Relaxed surfaces of NaCdBi (P63mc)

Miller indices refer to the conventional cell with roughly a = 4.9 Å, c = 7.9 Å. A slab's termination, or an adsorbate's site, needn't be the most stable one. Unless it was free, the lattice is the bulk crystal's, which may come from another functional.

A (0001) slab (4 Bi, 4 Cd and 4 Na atoms), relaxed in r2SCAN+rVV10 with the first 4 atoms held:
12
Lattice="4.9222 0 0 -2.4611 4.2628 0 0 0 29.0822" pbc="T T F"
Bi 0 2.842 12.209
Na 0 0 13.813
Cd 0 2.842 15.269
Bi 2.461 1.421 16.139
Cd 0 2.842 7.886
Bi 2.461 1.421 8.187
Na 0 0 9.918
Cd 2.461 1.421 11.303
Na 0 0 17.777
Cd 2.461 1.421 19.219
Bi 0 2.842 20.167
Na 0 0 21.543

A (11-20) slab (10 Bi, 10 Cd and 10 Na atoms), relaxed in r2SCAN+rVV10:
30
Lattice="7.859 0 0 0 8.5256 0 0 0 24.6645" pbc="T T F"
Bi 2.357 2.727 7.195
Bi 6.287 5.798 7.195
Na 0.179 0.014 7.428
Na 4.108 8.511 7.428
Cd 5.207 3.154 7.677
Cd 1.277 5.371 7.677
Bi 6.301 1.374 9.828
Cd 1.55 1.536 9.765
Cd 5.48 6.989 9.765
Bi 2.371 7.152 9.828
Na 7.619 4.221 9.988
Na 3.69 4.304 9.988
Na 0.113 0.072 12.332
Bi 2.297 2.796 12.332
Cd 5.364 2.838 12.332
Cd 1.435 5.687 12.332
Bi 6.227 5.73 12.332
Na 4.043 8.454 12.332
Na 7.619 4.221 14.677
Na 3.69 4.304 14.677
Bi 6.301 1.374 14.836
Bi 2.371 7.152 14.836
Cd 1.55 1.536 14.899
Cd 5.48 6.989 14.899
Cd 5.207 3.154 16.987
Cd 1.277 5.371 16.987
Na 0.179 0.014 17.236
Na 4.108 8.511 17.236
Bi 2.357 2.727 17.469
Bi 6.287 5.798 17.469

A (10-12) slab (20 Bi, 20 Cd and 20 Na atoms), relaxed in r2SCAN+rVV10 with the first 24 atoms held:
60
Lattice="9.8445 0 0 0 11.5952 0 0 0 29.2661" pbc="T T F"
Bi 2.461 7.944 11.902
Bi 7.383 7.944 11.902
Cd 2.461 5.265 13.188
Cd 7.383 5.265 13.188
Bi 0 0.057 13.828
Bi 4.922 0.057 13.828
Na 2.461 2.189 14.044
Na 7.383 2.189 14.044
Na 0 7.987 14.044
Na 4.922 7.987 14.044
Cd 2.461 10.018 14.152
Cd 7.383 10.018 14.152
Bi 0 4.81 14.791
Bi 4.922 4.81 14.791
Cd 0 2.131 16.078
Cd 4.922 2.131 16.078
Bi 2.461 8.518 16.717
Bi 7.383 8.518 16.717
Na 2.461 4.853 16.933
Na 7.383 4.853 16.933
Na 0 10.65 16.933
Na 4.922 10.65 16.933
Cd 0 6.884 17.041
Cd 4.922 6.884 17.041
Bi 4.932 6.459 7.864
Bi 9.836 6.457 7.872
Na 7.385 8.838 7.921
Na 2.462 8.851 8.074
Na 5.056 3.062 8.4
Na 9.712 3.059 8.406
Cd 2.463 0.601 8.595
Cd 2.464 5.412 8.914
Bi 5.101 11.186 8.857
Bi 9.67 11.188 8.86
Cd 7.382 5.468 9.024
Cd 0.02 8.453 10.204
Cd 4.903 8.45 10.203
Bi 2.461 3.092 10.789
Bi 7.383 3.195 10.939
Cd 4.952 1.472 11.215
Cd 9.815 1.475 11.224
Na 0.022 5.395 11.212
Na 4.901 5.395 11.211
Na 7.386 11.065 11.161
Na 2.458 10.98 11.299
Bi 2.457 1.632 17.678
Bi 7.37 1.566 17.665
Cd 2.477 10.516 19.146
Cd 7.295 10.483 19.251
Cd 7.246 3.842 19.593
Cd 2.554 3.92 19.632
Cd 9.549 8.175 19.597
Na 9.826 1.789 19.684
Bi 9.793 5.314 19.69
Bi 4.93 5.513 19.768
Na 4.893 1.698 19.897
Na 2.869 7.814 20.733
Bi 4.851 10.39 20.824
Bi 0.033 10.527 20.938
Na 6.635 7.837 21.151

A (10-10) slab (8 Bi, 8 Cd and 8 Na atoms), relaxed in r2SCAN+rVV10:
24
Lattice="4.9222 0 0 0 7.859 0 0 0 31.8712" pbc="T T F"
Na 0 0.05 7.73
Bi 2.461 6.248 8.726
Cd 2.461 1.261 9.312
Bi 0 2.545 10.155
Cd 0 5.579 10.206
Na 2.461 3.999 11.678
Na 2.461 7.636 11.891
Cd 0 1.465 12.977
Bi 0 6.203 13.15
Bi 2.461 2.288 14.466
Cd 2.461 5.327 14.581
Na 0 7.837 15.899
Na 0 3.908 15.972
Cd 2.461 1.398 17.29
Bi 2.461 6.218 17.405
Bi 0 2.273 18.721
Cd 0 5.395 18.894
Na 2.461 3.706 19.98
Na 2.461 0.069 20.193
Cd 0 1.649 21.666
Bi 0 6.474 21.717
Cd 2.461 5.191 22.559
Bi 2.461 2.318 23.145
Na 0 3.979 24.142
